Relaxed crystal structures

Sr2CeTa2N6 (I4/mmm), relaxed in r2SCAN:
{"group": "I4/mmm", "cell": {"a": 3.981, "c": 20.694}, "sites": [["Sr", "4e", 0, 0, 0.1866], ["Ce", "2a", 0, 0, 0], ["Ta", "4e", 0, 0, 0.4022], ["N", "4e", 0, 0, 0.3115], ["N", "8g", 0, 0.5, 0.0719]]}

SrNpN3 (Pm-3m), relaxed in r2SCAN:
{"group": "Pm-3m", "cell": {"a": 4.188}, "sites": [["Sr", "1b", 0.5, 0.5, 0.5], ["Np", "1a", 0, 0, 0], ["N", "3d", 0.5, 0, 0]]}

SrMg2Ga2N4 (Cm), relaxed in r2SCAN:
{"group": "Im", "cell": {"a": 8.325, "b": 3.339, "c": 8.31, "beta": 89.84}, "sites": [["Sr", "2a", 0, 0, 0], ["Ga", "2a", 0.182, 0, 0.3618], ["Ga", "2a", 0.6275, 0, 0.1949], ["Mg", "2a", 0.8178, 0, 0.6336], ["Mg", "2a", 0.3578, 0, 0.8248], ["N", "2a", 0.4026, 0, 0.2504], ["N", "2a", 0.7398, 0, 0.4028], ["N", "2a", 0.5953, 0, 0.7674], ["N", "2a", 0.2151, 0, 0.5925]]}

SrMg2In2N4 (Cm), relaxed in r2SCAN:
{"group": "Im", "cell": {"a": 8.606, "b": 3.529, "c": 8.896, "beta": 85.37}, "sites": [["Sr", "2a", 0, 0, 0], ["In", "2a", 0.1827, 0, 0.3263], ["In", "2a", 0.623, 0, 0.1514], ["Mg", "2a", 0.7988, 0, 0.5807], ["Mg", "2a", 0.3448, 0, 0.8015], ["N", "2a", 0.3815, 0, 0.1517], ["N", "2a", 0.7217, 0, 0.3684], ["N", "2a", 0.5786, 0, 0.7271], ["N", "2a", 0.2553, 0, 0.553]]}

SrUON2 (P4/mmm), relaxed in r2SCAN:
{"group": "P4/mmm", "cell": {"a": 4.22, "c": 4.368}, "sites": [["Sr", "1d", 0.5, 0.5, 0.5], ["U", "1a", 0, 0, 0], ["N", "2f", 0, 0.5, 0], ["O", "1b", 0, 0, 0.5]]}

SrLaTa2N5 (P4/mmm), relaxed in PBEsol:
{"group": "P4/mmm", "cell": {"a": 4.001, "c": 7.979}, "sites": [["La", "1a", 0, 0, 0], ["Sr", "1b", 0, 0, 0.5], ["Ta", "2h", 0.5, 0.5, 0.258], ["N", "4i", 0, 0.5, 0.2037], ["N", "1d", 0.5, 0.5, 0.5]]}

NaSrU2N5 (P4/mmm), relaxed in r2SCAN:
{"group": "P4/mmm", "cell": {"a": 4.207, "c": 7.866}, "sites": [["Na", "1a", 0, 0, 0], ["Sr", "1b", 0, 0, 0.5], ["U", "2h", 0.5, 0.5, 0.2329], ["N", "4i", 0, 0.5, 0.2321], ["N", "1d", 0.5, 0.5, 0.5]]}

SrUON2 (Imma), relaxed in r2SCAN:
{"group": "Imma", "cell": {"a": 5.907, "b": 8.657, "c": 5.935}, "sites": [["Sr", "4e", 0, 0.25, 0.5071], ["U", "4a", 0, 0, 0], ["O", "4e", 0, 0.25, 0.0831], ["N", "8g", 0.25, 0.5412, 0.25]]}

SrNpN3 (Ibam), relaxed in r2SCAN:
{"group": "Ibam", "cell": {"a": 5.832, "b": 6.03, "c": 8.455}, "sites": [["Sr", "4a", 0, 0, 0.25], ["Np", "4d", 0.5, 0, 0], ["N", "4b", 0.5, 0, 0.25], ["N", "8j", 0.2372, 0.1827, 0]]}

SrNpN3 (I4/mcm), no spin, relaxed in r2SCAN:
{"group": "I4/mcm", "cell": {"a": 5.967, "c": 8.401}, "sites": [["Sr", "4a", 0, 0, 0.25], ["Np", "4d", 0, 0.5, 0], ["N", "4b", 0, 0.5, 0.25], ["N", "8h", 0.2244, 0.7244, 0]]}

SrCN2 (R-3m), relaxed in PBEsol:
{"group": "R-3m", "cell": {"a": 3.942, "c": 15.035}, "sites": [["Sr", "3a", 0, 0, 0], ["C", "3b", 0, 0, 0.5], ["N", "6c", 0, 0, 0.4178]]}

BaSrNp2N6 (I222), relaxed in r2SCAN:
{"group": "I222", "cell": {"a": 6.003, "b": 6.068, "c": 8.471}, "sites": [["Sr", "2a", 0, 0, 0], ["Ba", "2c", 0, 0, 0.5], ["Np", "4j", 0, 0.5, 0.2504], ["N", "2b", 0.5, 0, 0], ["N", "2d", 0, 0.5, 0], ["N", "8k", 0.2673, 0.2083, 0.2478]]}
